Relaxed structures from a DFT study of these cases:
- a single Ru adatom on Mo(110)
- a 2-atom Ru cluster on Mo(110)
- a 3-atom Ru cluster on Mo(110)
- a 4-atom Ru cluster on Mo(110)
- a 5-atom Ru cluster on Mo(110)
- a 6-atom Ru cluster on Mo(110)

They can include metastable forms and reference structures, such as a clean host or a free molecule. Learned potentials proposed many of the starting structures, and made any amorphous part.

A slab (Mo96Ru), relaxed in r2SCAN+rVV10 with the first 48 atoms held:
97
Lattice="10.8887 -7.6995 0 7.2591 10.266 0 0 0 25.2" pbc="T T F"
Mo 7.259 -5.133 2
Mo 9.981 -5.133 2
Mo 3.63 -2.566 2
Mo 6.352 -2.566 2
Mo 9.074 -2.566 2
Mo 11.796 -2.566 2
Mo 0 0 2
Mo 2.722 0 2
Mo 5.444 0 2
Mo 8.166 0 2
Mo 10.889 0 2
Mo 13.611 0 2
Mo 1.815 2.566 2
Mo 4.537 2.566 2
Mo 7.259 2.566 2
Mo 9.981 2.566 2
Mo 12.704 2.566 2
Mo 15.426 2.566 2
Mo 3.63 5.133 2
Mo 6.352 5.133 2
Mo 9.074 5.133 2
Mo 11.796 5.133 2
Mo 5.444 7.7 2
Mo 8.166 7.7 2
Mo 9.074 -6.416 4.223
Mo 5.444 -3.85 4.223
Mo 8.166 -3.85 4.223
Mo 10.889 -3.85 4.223
Mo 1.815 -1.283 4.223
Mo 4.537 -1.283 4.223
Mo 7.259 -1.283 4.223
Mo 9.981 -1.283 4.223
Mo 12.704 -1.283 4.223
Mo 0.907 1.283 4.223
Mo 3.63 1.283 4.223
Mo 6.352 1.283 4.223
Mo 9.074 1.283 4.223
Mo 11.796 1.283 4.223
Mo 14.518 1.283 4.223
Mo 2.722 3.85 4.223
Mo 5.444 3.85 4.223
Mo 8.166 3.85 4.223
Mo 10.889 3.85 4.223
Mo 13.611 3.85 4.223
Mo 4.537 6.416 4.223
Mo 7.259 6.416 4.223
Mo 9.981 6.416 4.223
Mo 6.352 8.983 4.223
Mo 9.967 -5.154 6.424
Mo 3.632 -2.563 6.449
Mo 13.626 0.021 6.424
Mo 9.071 5.13 6.448
Mo 12.695 -5.133 6.459
Mo 6.357 -2.565 6.454
Mo 9.077 -2.574 6.459
Mo 11.796 -2.567 6.457
Mo 14.515 -2.559 6.46
Mo 2.722 0.005 6.455
Mo 5.445 0.001 6.459
Mo 8.17 -0.002 6.45
Mo 10.897 -0.001 6.46
Mo 4.533 2.569 6.451
Mo 7.258 2.565 6.458
Mo 9.981 2.561 6.454
Mo 12.702 2.571 6.457
Mo 15.426 2.567 6.456
Mo 6.346 5.131 6.455
Mo 11.793 5.135 6.45
Mo 14.514 5.133 6.457
Mo 5.449 7.699 6.457
Mo 8.17 7.697 6.451
Mo 7.261 10.262 6.457
Mo 9.076 -6.413 8.573
Mo 8.162 -3.855 8.591
Mo 10.867 -3.879 8.644
Mo 5.428 -3.837 8.583
Mo 1.833 -1.293 8.583
Mo 4.537 -1.286 8.59
Mo 7.282 -1.285 8.589
Mo 12.725 -1.252 8.646
Mo 0.904 1.278 8.592
Mo 3.621 1.304 8.589
Mo 6.353 1.284 8.585
Mo 9.084 1.264 8.589
Mo 11.8 1.29 8.59
Mo 14.516 1.28 8.573
Mo 13.612 3.849 8.584
Mo 5.422 3.851 8.59
Mo 8.169 3.852 8.59
Mo 10.871 3.862 8.583
Mo 4.541 6.421 8.591
Mo 7.276 6.403 8.584
Mo 9.982 6.416 8.583
Mo 6.351 8.984 8.584
Mo 9.982 -1.283 8.652
Mo 2.722 3.85 8.651
Ru 11.797 -2.567 10.375

A slab (Mo96Ru), relaxed in RPBE with the first 48 atoms held:
97
Lattice="10.9981 -7.7769 0 7.3321 10.3691 0 0 0 25.4533" pbc="T T F"
Mo 7.332 -5.185 2.02
Mo 10.081 -5.185 2.02
Mo 3.667 -2.592 2.02
Mo 6.416 -2.592 2.02
Mo 9.165 -2.592 2.02
Mo 11.915 -2.592 2.02
Mo 0 0 2.02
Mo 2.749 0 2.02
Mo 5.499 0 2.02
Mo 8.248 0 2.02
Mo 10.998 0 2.02
Mo 13.748 0 2.02
Mo 1.833 2.592 2.02
Mo 4.583 2.592 2.02
Mo 7.332 2.592 2.02
Mo 10.081 2.592 2.02
Mo 12.832 2.592 2.02
Mo 15.581 2.592 2.02
Mo 3.667 5.185 2.02
Mo 6.416 5.185 2.02
Mo 9.165 5.185 2.02
Mo 11.915 5.185 2.02
Mo 5.499 7.777 2.02
Mo 8.248 7.777 2.02
Mo 9.165 -6.481 4.265
Mo 5.499 -3.889 4.265
Mo 8.248 -3.889 4.265
Mo 10.998 -3.889 4.265
Mo 1.833 -1.296 4.265
Mo 4.583 -1.296 4.265
Mo 7.332 -1.296 4.265
Mo 10.081 -1.296 4.265
Mo 12.832 -1.296 4.265
Mo 0.916 1.296 4.265
Mo 3.667 1.296 4.265
Mo 6.416 1.296 4.265
Mo 9.165 1.296 4.265
Mo 11.915 1.296 4.265
Mo 14.664 1.296 4.265
Mo 2.749 3.889 4.265
Mo 5.499 3.889 4.265
Mo 8.248 3.889 4.265
Mo 10.998 3.889 4.265
Mo 13.748 3.889 4.265
Mo 4.583 6.48 4.265
Mo 7.332 6.48 4.265
Mo 10.081 6.48 4.265
Mo 6.416 9.073 4.265
Mo 10.066 -5.207 6.485
Mo 12.82 -5.182 6.527
Mo 3.669 -2.589 6.514
Mo 6.422 -2.59 6.52
Mo 9.171 -2.602 6.527
Mo 11.915 -2.592 6.528
Mo 14.659 -2.583 6.527
Mo 2.75 0.007 6.519
Mo 5.5 0.001 6.526
Mo 8.255 -0.005 6.518
Mo 11.009 -0.002 6.527
Mo 13.763 0.022 6.485
Mo 4.576 2.597 6.518
Mo 7.331 2.591 6.527
Mo 10.082 2.586 6.52
Mo 12.829 2.597 6.522
Mo 15.581 2.592 6.519
Mo 6.409 5.182 6.52
Mo 9.162 5.181 6.515
Mo 11.911 5.187 6.517
Mo 14.659 5.184 6.521
Mo 5.504 7.777 6.522
Mo 8.252 7.774 6.517
Mo 7.334 10.364 6.521
Mo 9.168 -6.476 8.649
Mo 14.661 1.292 8.65
Mo 11.909 -6.485 8.667
Mo 5.482 -3.876 8.662
Mo 8.246 -3.895 8.667
Mo 10.977 -3.918 8.738
Mo 13.745 -3.887 8.736
Mo 1.85 -1.308 8.662
Mo 4.579 -1.301 8.667
Mo 7.358 -1.298 8.668
Mo 10.084 -1.298 8.736
Mo 12.852 -1.267 8.736
Mo 15.582 -1.289 8.668
Mo 3.655 1.319 8.668
Mo 6.415 1.296 8.663
Mo 9.175 1.272 8.668
Mo 11.92 1.3 8.667
Mo 17.412 1.297 8.66
Mo 5.473 3.891 8.668
Mo 8.251 3.893 8.667
Mo 10.981 3.9 8.662
Mo 13.749 3.887 8.66
Mo 7.349 6.469 8.661
Mo 10.082 6.481 8.665
Ru 11.913 -2.589 10.493

A slab (Mo96Ru), relaxed in PBEsol with the first 48 atoms held:
97
Lattice="10.8412 -7.6659 0 7.2275 10.2212 0 0 0 25.0901" pbc="T T F"
Mo 7.227 -5.111 1.991
Mo 9.938 -5.111 1.991
Mo 3.614 -2.555 1.991
Mo 6.324 -2.555 1.991
Mo 9.034 -2.555 1.991
Mo 11.745 -2.555 1.991
Mo 0 0 1.991
Mo 2.71 0 1.991
Mo 5.42 0 1.991
Mo 8.13 0 1.991
Mo 10.841 0 1.991
Mo 13.552 0 1.991
Mo 1.807 2.555 1.991
Mo 4.517 2.555 1.991
Mo 7.227 2.555 1.991
Mo 9.937 2.555 1.991
Mo 12.649 2.555 1.991
Mo 15.359 2.555 1.991
Mo 3.614 5.111 1.991
Mo 6.324 5.111 1.991
Mo 9.035 5.111 1.991
Mo 11.745 5.111 1.991
Mo 5.42 7.666 1.991
Mo 8.13 7.666 1.991
Mo 9.034 -6.388 4.205
Mo 5.42 -3.833 4.205
Mo 8.13 -3.833 4.205
Mo 10.841 -3.833 4.205
Mo 1.807 -1.277 4.205
Mo 4.517 -1.277 4.205
Mo 7.227 -1.278 4.205
Mo 9.938 -1.278 4.205
Mo 12.649 -1.277 4.205
Mo 0.903 1.277 4.205
Mo 3.614 1.277 4.205
Mo 6.324 1.277 4.205
Mo 9.034 1.277 4.205
Mo 11.745 1.277 4.205
Mo 14.455 1.277 4.205
Mo 2.71 3.833 4.205
Mo 5.42 3.833 4.205
Mo 8.13 3.833 4.205
Mo 10.841 3.833 4.205
Mo 13.552 3.833 4.205
Mo 4.517 6.388 4.205
Mo 7.227 6.388 4.205
Mo 9.938 6.388 4.205
Mo 6.324 8.944 4.205
Mo 9.925 -5.129 6.393
Mo 12.64 -5.109 6.429
Mo 3.616 -2.552 6.418
Mo 6.33 -2.553 6.422
Mo 9.039 -2.563 6.429
Mo 11.745 -2.555 6.431
Mo 14.451 -2.548 6.429
Mo 2.711 0.007 6.421
Mo 5.422 0.001 6.428
Mo 8.136 -0.004 6.421
Mo 10.85 -0.001 6.429
Mo 13.565 0.018 6.393
Mo 9.938 2.549 6.421
Mo 4.512 2.559 6.421
Mo 7.226 2.554 6.429
Mo 12.647 2.56 6.425
Mo 15.358 2.555 6.423
Mo 6.318 5.108 6.421
Mo 9.032 5.107 6.418
Mo 11.741 5.113 6.419
Mo 14.45 5.111 6.425
Mo 5.425 7.666 6.425
Mo 8.134 7.663 6.419
Mo 7.229 10.217 6.424
Mo 9.035 -6.388 8.527
Mo 5.405 -3.822 8.538
Mo 8.121 -3.84 8.547
Mo 1.821 -1.289 8.538
Mo 4.515 -1.28 8.543
Mo 7.25 -1.28 8.545
Mo 0.9 1.266 8.547
Mo 3.603 1.298 8.544
Mo 6.323 1.277 8.541
Mo 9.044 1.256 8.545
Mo 11.748 1.288 8.548
Mo 14.455 1.277 8.528
Mo 5.397 3.836 8.544
Mo 8.132 3.835 8.543
Mo 10.826 3.843 8.538
Mo 13.551 3.833 8.538
Mo 4.526 6.395 8.548
Mo 7.243 6.378 8.538
Mo 9.938 6.388 8.542
Mo 6.324 8.943 8.538
Mo 10.812 -3.875 8.602
Mo 13.543 -3.827 8.609
Mo 9.946 -1.284 8.609
Mo 12.678 -1.236 8.599
Ru 11.743 -2.552 10.318

A slab (Mo96Ru2), relaxed in r2SCAN+rVV10 with the first 48 atoms held:
98
Lattice="10.8887 -7.6995 0 7.2591 10.266 0 0 0 25.2" pbc="T T F"
Mo 7.259 -5.133 2
Mo 9.981 -5.133 2
Mo 3.63 -2.566 2
Mo 6.352 -2.566 2
Mo 9.074 -2.566 2
Mo 11.796 -2.566 2
Mo 0 0 2
Mo 2.722 0 2
Mo 5.444 0 2
Mo 8.166 0 2
Mo 10.889 0 2
Mo 13.611 0 2
Mo 1.815 2.566 2
Mo 4.537 2.566 2
Mo 7.259 2.566 2
Mo 9.981 2.566 2
Mo 12.704 2.566 2
Mo 15.426 2.566 2
Mo 3.63 5.133 2
Mo 6.352 5.133 2
Mo 9.074 5.133 2
Mo 11.796 5.133 2
Mo 5.444 7.7 2
Mo 8.166 7.7 2
Mo 9.074 -6.416 4.223
Mo 5.444 -3.85 4.223
Mo 8.166 -3.85 4.223
Mo 10.889 -3.85 4.223
Mo 1.815 -1.283 4.223
Mo 4.537 -1.283 4.223
Mo 7.259 -1.283 4.223
Mo 9.981 -1.283 4.223
Mo 12.704 -1.283 4.223
Mo 0.907 1.283 4.223
Mo 3.63 1.283 4.223
Mo 6.352 1.283 4.223
Mo 9.074 1.283 4.223
Mo 11.796 1.283 4.223
Mo 14.518 1.283 4.223
Mo 2.722 3.85 4.223
Mo 5.444 3.85 4.223
Mo 8.166 3.85 4.223
Mo 10.889 3.85 4.223
Mo 13.611 3.85 4.223
Mo 4.537 6.416 4.223
Mo 7.259 6.416 4.223
Mo 9.981 6.416 4.223
Mo 6.352 8.983 4.223
Mo 9.062 -2.593 6.425
Mo 2.721 0.006 6.448
Mo 8.159 -0.028 6.43
Mo 12.711 2.594 6.43
Mo 11.808 5.16 6.425
Mo 7.261 10.26 6.448
Mo 7.264 -5.135 6.456
Mo 9.989 -5.142 6.451
Mo 12.705 -5.124 6.453
Mo 3.622 -2.558 6.451
Mo 6.347 -2.565 6.455
Mo 11.786 -2.558 6.463
Mo 14.508 -2.56 6.468
Mo 5.439 0.002 6.455
Mo 10.889 -0.005 6.462
Mo 13.61 0.013 6.452
Mo 4.541 2.571 6.459
Mo 7.26 2.554 6.452
Mo 9.981 2.571 6.462
Mo 15.431 2.565 6.455
Mo 6.362 5.126 6.468
Mo 9.084 5.125 6.463
Mo 5.44 7.695 6.459
Mo 8.165 7.691 6.453
Mo 9.089 -6.421 8.586
Mo 8.175 -3.857 8.567
Mo 10.903 -3.854 8.597
Mo 5.436 -3.843 8.567
Mo 13.604 -3.834 8.593
Mo 1.801 -1.274 8.583
Mo 4.521 -1.279 8.586
Mo 7.245 -1.287 8.569
Mo 9.946 -1.343 8.643
Mo 15.399 -1.283 8.591
Mo 0.921 1.274 8.583
Mo 3.617 1.294 8.585
Mo 6.354 1.282 8.591
Mo 14.516 1.284 8.591
Mo 5.471 3.849 8.59
Mo 10.923 3.91 8.643
Mo 13.625 3.853 8.569
Mo 7.266 6.401 8.593
Mo 9.967 6.42 8.597
Mo 6.364 8.972 8.585
Mo 12.678 -1.214 8.686
Mo 9.042 1.241 8.662
Mo 11.828 1.326 8.662
Mo 8.192 3.781 8.686
Ru 10.853 -0.076 10.401
Ru 10.018 2.642 10.401

A slab (Mo96Ru2), relaxed in RPBE with the first 48 atoms held:
98
Lattice="10.9981 -7.7769 0 7.3321 10.3691 0 0 0 25.4533" pbc="T T F"
Mo 7.332 -5.185 2.02
Mo 10.081 -5.185 2.02
Mo 3.667 -2.592 2.02
Mo 6.416 -2.592 2.02
Mo 9.165 -2.592 2.02
Mo 11.915 -2.592 2.02
Mo 0 0 2.02
Mo 2.749 0 2.02
Mo 5.499 0 2.02
Mo 8.248 0 2.02
Mo 10.998 0 2.02
Mo 13.748 0 2.02
Mo 1.833 2.592 2.02
Mo 4.583 2.592 2.02
Mo 7.332 2.592 2.02
Mo 10.081 2.592 2.02
Mo 12.832 2.592 2.02
Mo 15.581 2.592 2.02
Mo 3.667 5.185 2.02
Mo 6.416 5.185 2.02
Mo 9.165 5.185 2.02
Mo 11.915 5.185 2.02
Mo 5.499 7.777 2.02
Mo 8.248 7.777 2.02
Mo 9.165 -6.481 4.265
Mo 5.499 -3.889 4.265
Mo 8.248 -3.889 4.265
Mo 10.998 -3.889 4.265
Mo 1.833 -1.296 4.265
Mo 4.583 -1.296 4.265
Mo 7.332 -1.296 4.265
Mo 10.081 -1.296 4.265
Mo 12.832 -1.296 4.265
Mo 0.916 1.296 4.265
Mo 3.667 1.296 4.265
Mo 6.416 1.296 4.265
Mo 9.165 1.296 4.265
Mo 11.915 1.296 4.265
Mo 14.664 1.296 4.265
Mo 2.749 3.889 4.265
Mo 5.499 3.889 4.265
Mo 8.248 3.889 4.265
Mo 10.998 3.889 4.265
Mo 13.748 3.889 4.265
Mo 4.583 6.48 4.265
Mo 7.332 6.48 4.265
Mo 10.081 6.48 4.265
Mo 6.416 9.073 4.265
Mo 7.337 -5.186 6.52
Mo 10.089 -5.194 6.517
Mo 12.832 -5.174 6.518
Mo 3.658 -2.583 6.517
Mo 6.41 -2.591 6.52
Mo 9.151 -2.621 6.485
Mo 11.903 -2.583 6.529
Mo 14.653 -2.584 6.533
Mo 2.748 0.007 6.513
Mo 5.495 0.001 6.52
Mo 8.243 -0.03 6.493
Mo 10.997 -0.005 6.533
Mo 13.743 0.015 6.519
Mo 16.491 -0.005 6.525
Mo 4.588 2.597 6.525
Mo 7.337 2.577 6.519
Mo 10.083 2.597 6.533
Mo 12.837 2.623 6.493
Mo 15.584 2.591 6.52
Mo 6.426 5.176 6.533
Mo 9.177 5.175 6.529
Mo 11.928 5.213 6.485
Mo 8.248 7.767 6.518
Mo 7.334 10.362 6.513
Mo 5.49 -3.883 8.642
Mo 8.258 -3.894 8.642
Mo 7.322 -1.301 8.645
Mo 13.757 3.893 8.645
Mo 9.181 -6.486 8.663
Mo 11.01 -3.894 8.675
Mo 13.739 -3.873 8.669
Mo 10.046 -1.36 8.732
Mo 1.82 -1.287 8.663
Mo 4.566 -1.291 8.663
Mo 15.552 -1.296 8.667
Mo 0.93 1.287 8.663
Mo 3.654 1.305 8.662
Mo 6.423 1.293 8.668
Mo 14.657 1.299 8.668
Mo 5.528 3.888 8.667
Mo 11.033 3.952 8.732
Mo 7.341 6.466 8.669
Mo 10.07 6.486 8.675
Mo 6.428 9.064 8.662
Mo 12.805 -1.227 8.765
Mo 9.138 1.248 8.757
Mo 11.942 1.344 8.757
Mo 8.275 3.819 8.765
Ru 10.967 -0.094 10.514
Ru 10.114 2.685 10.514

A slab (Mo96Ru2), relaxed in PBEsol with the first 48 atoms held:
98
Lattice="10.8412 -7.6659 0 7.2275 10.2212 0 0 0 25.0901" pbc="T T F"
Mo 7.227 -5.111 1.991
Mo 9.938 -5.111 1.991
Mo 3.614 -2.555 1.991
Mo 6.324 -2.555 1.991
Mo 9.034 -2.555 1.991
Mo 11.745 -2.555 1.991
Mo 0 0 1.991
Mo 2.71 0 1.991
Mo 5.42 0 1.991
Mo 8.13 0 1.991
Mo 10.841 0 1.991
Mo 13.552 0 1.991
Mo 1.807 2.555 1.991
Mo 4.517 2.555 1.991
Mo 7.227 2.555 1.991
Mo 9.937 2.555 1.991
Mo 12.649 2.555 1.991
Mo 15.359 2.555 1.991
Mo 3.614 5.111 1.991
Mo 6.324 5.111 1.991
Mo 9.035 5.111 1.991
Mo 11.745 5.111 1.991
Mo 5.42 7.666 1.991
Mo 8.13 7.666 1.991
Mo 9.034 -6.388 4.205
Mo 5.42 -3.833 4.205
Mo 8.13 -3.833 4.205
Mo 10.841 -3.833 4.205
Mo 1.807 -1.277 4.205
Mo 4.517 -1.277 4.205
Mo 7.227 -1.278 4.205
Mo 9.938 -1.278 4.205
Mo 12.649 -1.277 4.205
Mo 0.903 1.277 4.205
Mo 3.614 1.277 4.205
Mo 6.324 1.277 4.205
Mo 9.034 1.277 4.205
Mo 11.745 1.277 4.205
Mo 14.455 1.277 4.205
Mo 2.71 3.833 4.205
Mo 5.42 3.833 4.205
Mo 8.13 3.833 4.205
Mo 10.841 3.833 4.205
Mo 13.552 3.833 4.205
Mo 4.517 6.388 4.205
Mo 7.227 6.388 4.205
Mo 9.938 6.388 4.205
Mo 6.324 8.944 4.205
Mo 7.233 -5.112 6.423
Mo 9.945 -5.119 6.42
Mo 12.65 -5.1 6.42
Mo 6.319 -2.554 6.423
Mo 9.024 -2.58 6.394
Mo 3.606 -2.547 6.419
Mo 11.736 -2.546 6.431
Mo 14.446 -2.547 6.435
Mo 2.709 0.007 6.415
Mo 5.418 0.002 6.423
Mo 8.126 -0.026 6.398
Mo 10.841 -0.004 6.436
Mo 13.548 0.012 6.423
Mo 16.256 -0.006 6.427
Mo 7.231 2.543 6.423
Mo 4.523 2.561 6.427
Mo 9.938 2.56 6.436
Mo 12.653 2.582 6.398
Mo 15.361 2.553 6.423
Mo 6.333 5.103 6.435
Mo 9.043 5.101 6.432
Mo 11.755 5.135 6.394
Mo 8.129 7.656 6.42
Mo 7.229 10.214 6.415
Mo 9.052 -6.396 8.54
Mo 5.413 -3.821 8.521
Mo 8.139 -3.844 8.521
Mo 13.544 -3.816 8.546
Mo 1.793 -1.269 8.539
Mo 4.5 -1.27 8.54
Mo 7.208 -1.285 8.526
Mo 15.331 -1.277 8.545
Mo 0.917 1.269 8.539
Mo 3.604 1.286 8.538
Mo 5.448 3.833 8.545
Mo 13.571 3.841 8.526
Mo 7.235 6.372 8.546
Mo 6.334 8.935 8.538
Mo 10.854 -3.849 8.553
Mo 9.897 -1.362 8.604
Mo 12.612 -1.209 8.638
Mo 9.003 1.21 8.619
Mo 6.324 1.275 8.55
Mo 11.776 1.345 8.619
Mo 14.455 1.28 8.55
Mo 8.166 3.764 8.638
Mo 10.883 3.918 8.604
Mo 9.925 6.404 8.553
Ru 10.798 -0.059 10.341
Ru 9.982 2.613 10.341

A slab (Mo96Ru3), relaxed in r2SCAN+rVV10 with the first 48 atoms held:
99
Lattice="10.8887 -7.6995 0 7.2591 10.266 0 0 0 25.2" pbc="T T F"
Mo 7.259 -5.133 2
Mo 9.981 -5.133 2
Mo 3.63 -2.566 2
Mo 6.352 -2.566 2
Mo 9.074 -2.566 2
Mo 11.796 -2.566 2
Mo 0 0 2
Mo 2.722 0 2
Mo 5.444 0 2
Mo 8.166 0 2
Mo 10.889 0 2
Mo 13.611 0 2
Mo 1.815 2.566 2
Mo 4.537 2.566 2
Mo 7.259 2.566 2
Mo 9.981 2.566 2
Mo 12.704 2.566 2
Mo 15.426 2.566 2
Mo 3.63 5.133 2
Mo 6.352 5.133 2
Mo 9.074 5.133 2
Mo 11.796 5.133 2
Mo 5.444 7.7 2
Mo 8.166 7.7 2
Mo 9.074 -6.416 4.223
Mo 5.444 -3.85 4.223
Mo 8.166 -3.85 4.223
Mo 10.889 -3.85 4.223
Mo 1.815 -1.283 4.223
Mo 4.537 -1.283 4.223
Mo 7.259 -1.283 4.223
Mo 9.981 -1.283 4.223
Mo 12.704 -1.283 4.223
Mo 0.907 1.283 4.223
Mo 3.63 1.283 4.223
Mo 6.352 1.283 4.223
Mo 9.074 1.283 4.223
Mo 11.796 1.283 4.223
Mo 14.518 1.283 4.223
Mo 2.722 3.85 4.223
Mo 5.444 3.85 4.223
Mo 8.166 3.85 4.223
Mo 10.889 3.85 4.223
Mo 13.611 3.85 4.223
Mo 4.537 6.416 4.223
Mo 7.259 6.416 4.223
Mo 9.981 6.416 4.223
Mo 6.352 8.983 4.223
Mo 9.08 -2.539 6.427
Mo 8.173 0.029 6.429
Mo 13.616 -0.01 6.449
Mo 12.695 2.538 6.424
Mo 7.266 2.593 6.425
Mo 6.347 5.144 6.449
Mo 11.787 5.102 6.426
Mo 10.883 7.672 6.428
Mo 10.885 -7.693 6.464
Mo 7.259 -5.131 6.464
Mo 9.979 -5.119 6.463
Mo 6.352 -2.567 6.474
Mo 11.8 -2.57 6.459
Mo 2.725 -0.015 6.462
Mo 5.445 -0.002 6.468
Mo 10.893 -0.004 6.456
Mo 16.33 0.011 6.452
Mo 1.821 2.559 6.464
Mo 4.547 2.557 6.461
Mo 9.98 2.566 6.455
Mo 15.414 2.577 6.461
Mo 3.633 5.123 6.451
Mo 9.069 5.136 6.456
Mo 8.162 7.703 6.458
Mo 10.884 -3.853 8.593
Mo 1.821 -1.278 8.593
Mo 9.979 -1.281 8.572
Mo 12.723 -1.283 8.586
Mo 15.425 -1.282 8.583
Mo 0.911 1.284 8.602
Mo 9.078 1.294 8.569
Mo 11.821 1.277 8.569
Mo 14.534 1.29 8.597
Mo 17.227 1.309 8.595
Mo 2.738 3.824 8.594
Mo 5.431 3.846 8.596
Mo 10.88 3.839 8.569
Mo 8.141 3.858 8.571
Mo 7.24 6.419 8.586
Mo 9.98 6.413 8.572
Mo 9.075 -6.362 8.682
Mo 8.199 -3.8 8.679
Mo 4.506 -1.326 8.681
Mo 7.308 -1.228 8.665
Mo 3.643 1.23 8.681
Mo 6.375 1.319 8.657
Mo 13.584 3.822 8.652
Mo 12.651 6.361 8.662
Ru 6.385 -2.625 10.398
Ru 5.441 0.083 10.437
Ru 14.59 4.972 10.439

A slab (Mo96Ru3), relaxed in RPBE with the first 48 atoms held:
99
Lattice="10.9981 -7.7769 0 7.3321 10.3691 0 0 0 25.4533" pbc="T T F"
Mo 7.332 -5.185 2.02
Mo 10.081 -5.185 2.02
Mo 3.667 -2.592 2.02
Mo 6.416 -2.592 2.02
Mo 9.165 -2.592 2.02
Mo 11.915 -2.592 2.02
Mo 0 0 2.02
Mo 2.749 0 2.02
Mo 5.499 0 2.02
Mo 8.248 0 2.02
Mo 10.998 0 2.02
Mo 13.748 0 2.02
Mo 1.833 2.592 2.02
Mo 4.583 2.592 2.02
Mo 7.332 2.592 2.02
Mo 10.081 2.592 2.02
Mo 12.832 2.592 2.02
Mo 15.581 2.592 2.02
Mo 3.667 5.185 2.02
Mo 6.416 5.185 2.02
Mo 9.165 5.185 2.02
Mo 11.915 5.185 2.02
Mo 5.499 7.777 2.02
Mo 8.248 7.777 2.02
Mo 9.165 -6.481 4.265
Mo 5.499 -3.889 4.265
Mo 8.248 -3.889 4.265
Mo 10.998 -3.889 4.265
Mo 1.833 -1.296 4.265
Mo 4.583 -1.296 4.265
Mo 7.332 -1.296 4.265
Mo 10.081 -1.296 4.265
Mo 12.832 -1.296 4.265
Mo 0.916 1.296 4.265
Mo 3.667 1.296 4.265
Mo 6.416 1.296 4.265
Mo 9.165 1.296 4.265
Mo 11.915 1.296 4.265
Mo 14.664 1.296 4.265
Mo 2.749 3.889 4.265
Mo 5.499 3.889 4.265
Mo 8.248 3.889 4.265
Mo 10.998 3.889 4.265
Mo 13.748 3.889 4.265
Mo 4.583 6.48 4.265
Mo 7.332 6.48 4.265
Mo 10.081 6.48 4.265
Mo 6.416 9.073 4.265
Mo 10.993 -7.768 6.53
Mo 7.33 -5.181 6.534
Mo 10.076 -5.168 6.53
Mo 6.415 -2.593 6.543
Mo 9.168 -2.56 6.49
Mo 11.918 -2.596 6.524
Mo 2.756 -0.018 6.53
Mo 5.501 -0.002 6.537
Mo 8.253 0.033 6.491
Mo 11.002 -0.004 6.519
Mo 13.753 -0.011 6.514
Mo 16.494 0.013 6.517
Mo 1.84 2.582 6.53
Mo 4.595 2.579 6.528
Mo 7.34 2.62 6.487
Mo 10.08 2.592 6.517
Mo 12.822 2.563 6.485
Mo 15.567 2.606 6.529
Mo 11.908 5.149 6.488
Mo 3.669 5.172 6.516
Mo 6.41 5.197 6.513
Mo 9.16 5.187 6.519
Mo 10.995 7.745 6.491
Mo 8.244 7.781 6.523
Mo 10.075 -1.294 8.646
Mo 9.167 1.307 8.642
Mo 11.94 1.293 8.643
Mo 8.222 3.895 8.646
Mo 10.992 3.877 8.641
Mo 10.083 6.476 8.646
Mo 10.991 -3.89 8.669
Mo 1.841 -1.293 8.669
Mo 12.851 -1.295 8.662
Mo 0.919 1.297 8.678
Mo 6.439 1.336 8.749
Mo 14.678 1.302 8.674
Mo 17.398 1.323 8.67
Mo 2.768 3.862 8.669
Mo 5.487 3.885 8.674
Mo 13.721 3.858 8.745
Mo 4.582 6.481 8.661
Mo 7.313 6.482 8.662
Mo 9.162 -6.424 8.764
Mo 8.277 -3.831 8.768
Mo 4.555 -1.347 8.771
Mo 7.379 -1.234 8.755
Mo 3.683 1.241 8.762
Mo 12.78 6.42 8.752
Ru 6.443 -2.645 10.51
Ru 5.488 0.083 10.55
Ru 14.738 5.032 10.553
